Relaxed structures: Pnma Pt2Ge3(201) on Fm-3m Cu(110)

1 cell of Pt2Ge3(201) on 8 of Cu(110), with [010] along [001]; the film is strained by +3.9% and −1.7% in the plane and −0.9% along its normal. The learned potential PET-MAD placed the film on the substrate, for up to three pairs of terminations. DFT then relaxed up to 6 Å on each side of the interface, with the rest of the substrate held and the rest of the film rigid, and the same atoms of each slab alone.

The interface (80 Cu, 36 Ge and 24 Pt atoms), relaxed in r2SCAN+rVV10:
140
Lattice="0 3.5694 0 -20.1915 0 0 0 0 40.32" pbc="T T F"
Cu -18.926 1.783 6.977
Cu -16.402 1.783 6.977
Cu -13.878 1.783 6.977
Cu -11.354 1.783 6.977
Cu -8.83 1.783 6.977
Cu -6.306 1.783 6.977
Cu -3.782 1.783 6.977
Cu -1.258 1.783 6.977
Cu -20.188 3.568 8.112
Cu -17.663 3.568 8.112
Cu -15.14 3.568 8.112
Cu -12.616 3.568 8.112
Cu -10.092 3.568 8.112
Cu -7.568 3.568 8.112
Cu -5.044 3.568 8.112
Cu -2.52 3.568 8.112
Cu -18.925 1.785 9.409
Cu -16.401 1.785 9.409
Cu -13.877 1.785 9.409
Cu -11.353 1.785 9.409
Cu -8.829 1.785 9.409
Cu -6.305 1.785 9.409
Cu -3.781 1.785 9.409
Cu -1.257 1.785 9.409
Cu -17.666 0 10.644
Cu -15.142 0 10.644
Cu -12.618 0 10.644
Cu -10.094 0 10.644
Cu -7.57 0 10.644
Cu -5.047 0 10.644
Cu -2.523 0 10.644
Cu 0.001 0 10.644
Cu -18.93 1.785 11.883
Cu -16.406 1.785 11.883
Cu -13.882 1.785 11.883
Cu -11.358 1.785 11.883
Cu -8.834 1.785 11.883
Cu -6.31 1.785 11.883
Cu -3.786 1.785 11.883
Cu -1.262 1.785 11.883
Cu -17.666 0 13.092
Cu -15.127 0 13.145
Cu -10.096 0 13.143
Cu -7.571 3.569 13.144
Cu -12.616 0 13.159
Cu -5.051 0 13.157
Cu -2.534 3.569 13.154
Cu -0.017 3.569 13.159
Cu -16.394 1.784 14.345
Cu -18.951 1.784 14.366
Cu -13.87 1.785 14.43
Cu -11.354 1.784 14.408
Cu -8.828 1.784 14.396
Cu -6.308 1.784 14.427
Cu -3.794 1.784 14.405
Cu -1.283 1.784 14.425
Cu -17.701 3.569 15.51
Cu -15.143 3.569 15.653
Cu -12.625 3.569 15.69
Cu -10.067 3.569 15.661
Cu -7.532 3.568 15.659
Cu -5.032 3.568 15.684
Cu -2.533 3.569 15.684
Cu -0.048 3.568 15.692
Cu -16.495 1.784 16.8
Cu -19.081 1.784 16.872
Cu -11.315 1.784 16.914
Cu -8.728 1.783 16.885
Cu -3.765 1.783 16.949
Cu -13.936 1.784 17.015
Cu -6.225 1.783 16.98
Cu -1.28 1.784 17
Cu -17.867 3.569 17.83
Cu -15.44 3.569 18.121
Cu -2.514 3.568 18.143
Cu -12.514 3.569 18.161
Cu -9.91 3.568 18.179
Cu -7.425 3.567 18.223
Cu -4.92 3.567 18.224
Cu -0.063 3.567 18.427
Ge -11.187 1.784 19.444
Ge -8.571 1.783 19.515
Pt -6.008 1.782 19.751
Ge -14.037 0.001 19.944
Ge -17.554 0 20.045
Ge -0.196 1.781 20.271
Pt -15.727 1.785 20.37
Pt -1.911 3.566 20.596
Ge -3.715 1.781 20.686
Pt -11.805 3.568 21.102
Ge -6.072 3.566 21.578
Pt -18.302 1.784 21.652
Pt -7.939 1.782 21.951
Ge -9.618 3.566 22.277
Pt -14.417 3.569 22.407
Ge -12.515 1.784 22.761
Pt -3.897 3.563 22.785
Ge -16.111 1.784 22.88
Ge -1.364 3.561 23.109
Ge -19.081 0 23.178
Ge -4.825 1.779 24.313
Ge -7.341 1.778 24.359
Ge -10.27 0.008 24.669
Pt -2.263 1.774 24.657
Ge -13.854 3.566 24.791
Pt -11.971 1.782 25.18
Ge -16.767 1.796 25.267
Pt -18.474 0.005 25.564
Ge -0.077 1.779 25.849
Pt -8.083 3.561 25.959
Pt -14.591 1.785 26.463
Ge -2.412 0 26.579
Pt -4.2 1.777 26.859
Pt -10.703 3.566 27.245
Ge -5.91 3.558 27.155
Ge -8.826 1.779 27.637
Pt -0.218 0.007 27.767
Ge -12.404 1.768 27.756
Ge -15.34 0.016 28.038
Ge -17.831 3.557 28.036
Ge -1.171 1.791 29.236
Ge -3.67 1.781 29.313
Pt -18.757 1.787 29.542
Ge -6.591 3.556 29.569
Ge -10.133 3.555 29.701
Ge -13.098 1.761 30.065
Pt -8.309 1.773 30.062
Pt -14.674 3.541 30.476
Ge -16.579 1.785 30.757
Pt -4.394 3.567 30.934
Pt -10.961 1.78 31.363
Ge -18.975 0.007 31.504
Pt -0.574 1.79 31.638
Ge -2.179 0.004 31.943
Pt -7.119 3.565 32.053
Ge -12.419 3.563 32.268
Ge -5.448 1.778 32.384
Pt -16.756 0.016 32.459
Ge -8.794 1.778 32.648
Ge -14.549 3.197 33.387

The strained slab of Pnma Pt2Ge3(201) alone (36 Ge and 24 Pt atoms), relaxed in r2SCAN+rVV10:
60
Lattice="0 3.5694 0 -20.1915 0 0 0 0 28" pbc="T T F"
Ge -8.118 1.783 6.612
Ge -13.917 0.001 7.528
Ge -17.254 3.569 7.599
Pt -5.991 1.785 7.763
Ge -10.206 1.779 7.904
Pt -15.564 1.785 8.13
Ge -0.264 1.786 8.271
Pt -1.887 0.003 8.534
Ge -3.698 1.785 8.564
Pt -11.72 3.566 8.761
Pt -18.242 1.785 9.227
Ge -6.104 0.001 9.442
Pt -8.058 1.775 9.682
Pt -14.329 3.567 10.112
Ge -9.638 3.56 10.113
Ge -12.535 1.781 10.467
Ge -16.076 1.781 10.585
Pt -3.905 3.564 10.613
Ge -18.965 0.001 10.855
Ge -1.299 3.559 10.936
Ge -7.369 1.775 12.092
Ge -4.859 1.781 12.112
Ge -10.264 0.006 12.416
Pt -2.258 1.772 12.404
Ge -13.848 3.564 12.539
Pt -11.966 1.78 12.928
Ge -16.761 1.794 13.015
Pt -18.468 0.004 13.312
Ge -0.071 1.777 13.597
Pt -8.077 3.559 13.706
Pt -14.586 1.783 14.21
Ge -2.406 3.568 14.327
Pt -4.194 1.775 14.607
Ge -5.905 3.556 14.903
Pt -10.697 3.564 14.992
Ge -8.82 1.777 15.384
Pt -0.212 0.005 15.514
Ge -12.399 1.766 15.504
Ge -15.335 0.015 15.786
Ge -17.826 3.555 15.784
Ge -1.165 1.789 16.983
Ge -3.665 1.779 17.061
Pt -18.751 1.785 17.29
Ge -6.586 3.555 17.317
Ge -10.127 3.553 17.448
Ge -13.092 1.759 17.813
Pt -8.303 1.772 17.81
Pt -14.668 3.539 18.224
Ge -16.573 1.783 18.505
Pt -4.388 3.565 18.682
Pt -10.955 1.778 19.11
Ge -18.969 0.005 19.252
Pt -0.568 1.788 19.385
Ge -2.174 0.002 19.691
Pt -7.114 3.563 19.8
Ge -12.413 3.561 20.015
Ge -5.442 1.776 20.131
Pt -16.75 0.015 20.207
Ge -8.788 1.776 20.395
Ge -14.543 3.196 21.134

The interface (80 Cu, 36 Ge and 24 Pt atoms), relaxed in r2SCAN+rVV10:
140
Lattice="0 3.5694 0 -20.1915 0 0 0 0 40.32" pbc="T T F"
Cu -18.926 1.783 6.913
Cu -16.402 1.783 6.913
Cu -13.878 1.783 6.913
Cu -11.354 1.783 6.913
Cu -8.83 1.783 6.913
Cu -6.306 1.783 6.913
Cu -3.782 1.783 6.913
Cu -1.258 1.783 6.913
Cu -20.188 3.568 8.048
Cu -17.663 3.568 8.048
Cu -15.14 3.568 8.048
Cu -12.616 3.568 8.048
Cu -10.092 3.568 8.048
Cu -7.568 3.568 8.048
Cu -5.044 3.568 8.048
Cu -2.52 3.568 8.048
Cu -18.925 1.785 9.346
Cu -16.401 1.785 9.346
Cu -13.877 1.785 9.346
Cu -11.353 1.785 9.346
Cu -8.829 1.785 9.346
Cu -6.305 1.785 9.346
Cu -3.781 1.785 9.346
Cu -1.257 1.785 9.346
Cu -17.666 0 10.581
Cu -15.142 0 10.581
Cu -12.618 0 10.581
Cu -10.094 0 10.581
Cu -7.57 0 10.581
Cu -5.047 0 10.581
Cu -2.523 0 10.581
Cu 0.001 0 10.581
Cu -18.93 1.785 11.819
Cu -16.406 1.785 11.819
Cu -13.882 1.785 11.819
Cu -11.358 1.785 11.819
Cu -8.834 1.785 11.819
Cu -6.31 1.785 11.819
Cu -3.786 1.785 11.819
Cu -1.262 1.785 11.819
Cu -0.004 0 13.002
Cu -17.626 0 13.077
Cu -15.122 0 13.123
Cu -12.626 0 13.117
Cu -10.105 0 13.072
Cu -7.57 0 13.087
Cu -5.057 0 13.127
Cu -2.553 0 13.076
Cu -18.888 1.785 14.208
Cu -8.838 1.785 14.312
Cu -1.29 1.785 14.26
Cu -16.364 1.785 14.392
Cu -13.871 1.785 14.409
Cu -11.378 1.785 14.36
Cu -6.309 1.785 14.375
Cu -3.816 1.785 14.379
Cu -0.006 0 15.386
Cu -17.592 0 15.603
Cu -10.108 0.001 15.552
Cu -7.572 0.001 15.594
Cu -2.555 0 15.58
Cu -15.125 0 15.711
Cu -12.623 0 15.7
Cu -5.079 0.001 15.724
Cu -18.9 1.785 16.547
Cu -1.313 1.785 16.733
Cu -8.83 1.786 16.789
Cu -11.371 1.785 16.91
Cu -3.827 1.785 16.931
Cu -16.398 1.785 17.017
Cu -13.859 1.785 16.987
Cu -6.308 1.785 16.97
Cu -0.099 0 17.748
Cu -10.072 0.001 17.976
Cu -2.527 0 18.037
Cu -7.61 0.001 18.067
Cu -15.049 0 18.241
Cu -12.535 0 18.306
Cu -17.447 0 18.402
Cu -5.081 0 18.37
Ge -19.054 1.785 18.802
Ge -10.87 1.787 19.603
Ge -7.327 1.787 19.674
Ge -3.446 0.002 20.184
Pt -19.659 0 20.277
Pt -9.083 0.003 20.314
Ge -13.934 0.001 20.36
Pt -15.65 1.785 20.381
Pt -5.153 1.787 20.928
Ge -17.312 3.569 21.072
Pt -11.738 0.003 21.388
Pt -1.549 0.001 21.973
Ge -19.876 1.785 22.018
Pt -7.816 1.789 22.28
Ge -3.14 1.785 22.332
Ge -6.01 0.004 22.643
Ge -9.569 0.004 22.787
Pt -17.539 1.782 22.908
Ge -14.972 1.782 23.023
Ge -12.43 1.789 23.017
Ge -18.521 3.568 24.406
Ge -0.835 3.567 24.355
Ge -3.728 1.798 24.613
Pt -15.913 3.564 24.601
Ge -7.312 1.786 24.735
Pt -5.429 0.002 25.124
Ge -10.226 0.016 25.211
Pt -11.932 1.795 25.508
Ge -13.726 3.569 25.793
Pt -1.542 1.782 25.903
Pt -8.05 0.005 26.407
Ge -16.062 1.79 26.523
Pt -17.85 3.567 26.803
Ge -19.56 1.778 27.099
Pt -4.161 1.786 27.189
Ge -2.284 3.569 27.581
Pt -13.868 1.797 27.711
Ge -5.862 3.558 27.7
Ge -11.29 1.777 27.98
Ge -8.799 1.806 27.982
Ge -17.318 0.001 29.263
Ge -14.813 0.008 29.261
Pt -12.196 0 29.425
Ge -0.046 1.782 29.52
Ge -3.631 1.782 29.675
Ge -6.607 0.007 29.986
Pt -1.774 3.568 29.998
Pt -8.207 1.791 30.484
Ge -9.989 0.003 30.696
Pt -18.016 1.786 30.892
Ge -12.505 1.784 31.196
Pt -4.49 0.003 31.316
Pt -14.13 0.003 31.811
Ge -15.8 1.787 31.927
Pt -0.587 1.785 31.992
Ge -6.121 1.784 32.134
Ge -19.107 3.567 32.331
Pt -10.431 1.786 32.476
Ge -2.297 3.563 32.562
Ge -11.956 3.568 33.421

The strained slab of Pnma Pt2Ge3(201) alone (36 Ge and 24 Pt atoms), relaxed in r2SCAN+rVV10:
60
Lattice="0 3.5694 0 -20.1915 0 0 0 0 28" pbc="T T F"
Ge -17.82 1.786 6.777
Ge -10.704 1.791 7.614
Ge -7.378 1.79 7.57
Pt -19.341 0.001 7.721
Ge -3.545 0.004 8.029
Pt -9.044 0.006 8.166
Ge -13.974 0.001 8.255
Pt -15.662 1.785 8.392
Pt -5.167 1.79 8.826
Ge -17.282 0 9.006
Pt -11.773 0.004 9.231
Ge -19.815 1.786 9.485
Pt -1.445 0.003 9.641
Pt -7.842 1.791 10.149
Ge -3.053 1.787 10.139
Ge -6.023 0.005 10.481
Ge -9.595 0.006 10.603
Pt -17.6 1.784 10.755
Ge -14.953 1.783 10.904
Ge -12.429 1.79 10.867
Ge -0.838 3.569 12.109
Ge -18.563 3.569 12.232
Ge -3.73 1.799 12.434
Pt -15.915 3.565 12.422
Ge -7.314 1.787 12.556
Pt -5.431 0.004 12.945
Ge -10.227 0.018 13.033
Pt -11.934 1.797 13.33
Ge -13.728 0.001 13.615
Pt -1.543 1.783 13.724
Pt -8.052 0.007 14.228
Ge -16.064 1.792 14.345
Pt -17.852 3.568 14.624
Ge -19.562 1.779 14.921
Pt -4.163 1.788 15.01
Ge -2.286 0.001 15.402
Pt -13.87 1.798 15.532
Ge -5.864 3.559 15.522
Ge -11.291 1.779 15.802
Ge -8.8 1.808 15.804
Ge -17.32 0.002 17.084
Ge -14.815 0.009 17.082
Pt -12.198 0.002 17.247
Ge -0.048 1.783 17.342
Ge -3.633 1.783 17.497
Ge -6.609 0.008 17.808
Pt -1.776 0 17.82
Pt -8.209 1.792 18.306
Ge -9.991 0.005 18.517
Pt -18.018 1.788 18.714
Ge -12.507 1.786 19.017
Pt -4.492 0.004 19.137
Pt -14.131 0.004 19.633
Ge -15.801 1.788 19.748
Pt -0.589 1.786 19.813
Ge -6.123 1.786 19.955
Ge -19.109 3.568 20.152
Pt -10.433 1.787 20.298
Ge -2.299 3.565 20.384
Ge -11.957 3.569 21.242

The interface (80 Cu, 36 Ge and 24 Pt atoms), relaxed in r2SCAN+rVV10:
140
Lattice="0 3.5694 0 -20.1915 0 0 0 0 40.32" pbc="T T F"
Cu -18.926 1.783 6.842
Cu -16.402 1.783 6.842
Cu -13.878 1.783 6.842
Cu -11.354 1.783 6.842
Cu -8.83 1.783 6.842
Cu -6.306 1.783 6.842
Cu -3.782 1.783 6.842
Cu -1.258 1.783 6.842
Cu -20.188 3.568 7.977
Cu -17.663 3.568 7.977
Cu -15.14 3.568 7.977
Cu -12.616 3.568 7.977
Cu -10.092 3.568 7.977
Cu -7.568 3.568 7.977
Cu -5.044 3.568 7.977
Cu -2.52 3.568 7.977
Cu -18.925 1.785 9.275
Cu -16.401 1.785 9.275
Cu -13.877 1.785 9.275
Cu -11.353 1.785 9.275
Cu -8.829 1.785 9.275
Cu -6.305 1.785 9.275
Cu -3.781 1.785 9.275
Cu -1.257 1.785 9.275
Cu -17.666 0 10.51
Cu -15.142 0 10.51
Cu -12.618 0 10.51
Cu -10.094 0 10.51
Cu -7.57 0 10.51
Cu -5.047 0 10.51
Cu -2.523 0 10.51
Cu 0.001 0 10.51
Cu -18.93 1.785 11.748
Cu -16.406 1.785 11.748
Cu -13.882 1.785 11.748
Cu -11.358 1.785 11.748
Cu -8.834 1.785 11.748
Cu -6.31 1.785 11.748
Cu -3.786 1.785 11.748
Cu -1.262 1.785 11.748
Cu -0.001 0 12.913
Cu -17.621 0 12.95
Cu -7.618 0 13.021
Cu -5.08 0 12.989
Cu -2.551 0 12.991
Cu -15.089 0 13.056
Cu -12.602 0 13.118
Cu -10.123 0 13.099
Cu -18.894 1.785 14.139
Cu -6.372 1.785 14.25
Cu -3.828 1.785 14.235
Cu -1.307 1.785 14.173
Cu -16.321 1.785 14.261
Cu -8.887 1.785 14.349
Cu -13.828 1.785 14.413
Cu -11.358 1.785 14.458
Cu -0.007 0 15.268
Cu -17.593 0 15.357
Cu -5.106 0 15.446
Cu -7.639 0 15.548
Cu -2.589 0 15.493
Cu -15.075 0 15.649
Cu -12.587 0 15.82
Cu -10.125 0 15.78
Cu -18.92 1.785 16.534
Cu -1.344 1.785 16.607
Cu -3.833 1.785 16.748
Cu -16.319 1.785 16.815
Cu -6.356 1.784 16.759
Cu -8.892 1.784 16.983
Cu -13.843 1.785 17.077
Cu -11.341 1.784 17.198
Cu -0.062 0 17.567
Cu -17.718 0 17.694
Cu -5.081 3.569 17.863
Cu -7.533 0 17.989
Cu -2.532 0 18.028
Cu -15.137 0 18.269
Cu -12.614 3.569 18.483
Cu -9.996 3.568 18.621
Ge -0.886 1.785 19.113
Ge -17.565 1.785 19.181
Pt -19.28 0 19.803
Pt -5.762 1.783 19.76
Ge -4.066 3.568 19.969
Pt -15.346 1.785 20.215
Ge -7.616 3.566 20.278
Ge -9.837 1.782 20.508
Pt -1.784 0.001 20.751
Pt -11.546 3.567 20.966
Ge -13.194 1.782 21.295
Pt -17.997 1.786 21.668
Ge -16.063 0 21.855
Pt -7.618 1.781 22.045
Ge -19.734 0 22.163
Ge -5.051 1.784 22.294
Ge -2.511 1.786 22.342
Ge -11.07 3.562 23.457
Ge -8.582 3.566 23.568
Ge -13.886 1.782 23.773
Pt -5.967 3.569 23.827
Ge -17.455 1.784 24.034
Pt -15.572 3.567 24.332
Ge -0.245 0.011 24.434
Pt -1.952 1.79 24.731
Ge -3.746 3.564 25.016
Pt -11.753 1.776 25.126
Pt -18.261 0 25.63
Ge -6.082 1.785 25.746
Pt -7.87 3.562 26.026
Ge -9.58 1.773 26.322
Pt -14.372 1.781 26.412
Ge -12.495 3.564 26.804
Pt -3.887 1.792 26.934
Ge -16.074 3.553 26.923
Ge -19.01 1.801 27.205
Ge -1.309 1.772 27.203
Ge -4.844 0.003 28.425
Ge -7.331 3.564 28.456
Ge -10.227 1.776 28.733
Pt -2.273 3.567 28.668
Ge -13.781 1.778 28.847
Pt -11.941 3.564 29.218
Ge -16.732 0.002 29.314
Pt -18.403 1.787 29.677
Ge -0.056 3.566 29.842
Pt -8.012 1.78 30.083
Ge -2.448 1.781 30.547
Pt -14.549 3.568 30.557
Pt -4.166 0.001 30.964
Ge -5.8 1.784 31.03
Pt -10.706 1.781 31.202
Ge -9.033 3.562 31.564
Pt -0.319 1.779 31.69
Ge -12.335 3.562 31.817
Ge -15.493 1.783 31.873
Ge -17.887 1.781 32.31
Ge -1.388 3.558 33.111
Pt -19.086 3.566 33.306
Ge -3.855 3.567 33.503

The strained slab of Pnma Pt2Ge3(201) alone (36 Ge and 24 Pt atoms), relaxed in r2SCAN+rVV10:
60
Lattice="0 3.5694 0 -20.1915 0 0 0 0 28" pbc="T T F"
Ge -17.596 1.787 6.707
Ge -0.738 1.787 6.764
Pt -19.299 0.001 7.311
Ge -4.061 3.569 7.408
Pt -5.688 1.783 7.697
Ge -7.615 0.002 7.86
Pt -15.495 1.78 8.126
Pt -1.838 0.002 8.362
Ge -9.791 1.771 8.741
Pt -11.538 3.557 8.927
Ge -13.281 1.772 9.087
Pt -18.141 1.786 9.3
Ge -16.204 3.566 9.631
Ge -19.852 0.001 9.745
Pt -7.595 1.783 9.846
Ge -2.488 1.787 10.004
Ge -4.995 1.783 10.069
Ge -11.028 3.56 11.314
Ge -8.551 3.567 11.317
Ge -13.938 1.778 11.525
Pt -5.941 3.568 11.559
Ge -17.551 1.782 11.705
Pt -15.642 3.564 12.062
Ge -0.255 0.009 12.165
Pt -1.962 1.789 12.462
Ge -3.756 3.562 12.747
Pt -11.762 1.775 12.857
Pt -18.271 3.568 13.361
Ge -6.092 1.784 13.477
Pt -7.879 3.56 13.757
Pt -14.382 1.78 14.143
Ge -9.59 1.771 14.053
Ge -12.505 3.562 14.535
Pt -3.897 1.79 14.665
Ge -16.084 3.551 14.654
Ge -19.02 1.8 14.936
Ge -1.319 1.77 14.934
Ge -4.854 0.002 16.156
Ge -7.34 3.562 16.188
Pt -2.283 3.565 16.399
Ge -10.237 1.775 16.464
Ge -13.791 1.776 16.578
Pt -11.951 3.563 16.949
Ge -16.742 0 17.045
Pt -18.413 1.785 17.407
Ge -0.066 3.564 17.573
Pt -8.022 1.779 17.814
Ge -2.458 1.779 18.278
Pt -14.559 3.567 18.288
Pt -4.176 3.568 18.695
Ge -5.81 1.783 18.761
Pt -10.716 1.779 18.933
Ge -9.043 3.56 19.295
Pt -0.329 1.778 19.421
Ge -12.345 3.56 19.548
Ge -15.503 1.781 19.604
Ge -17.897 1.779 20.041
Ge -1.398 3.557 20.842
Pt -19.096 3.565 21.037
Ge -3.865 3.565 21.234
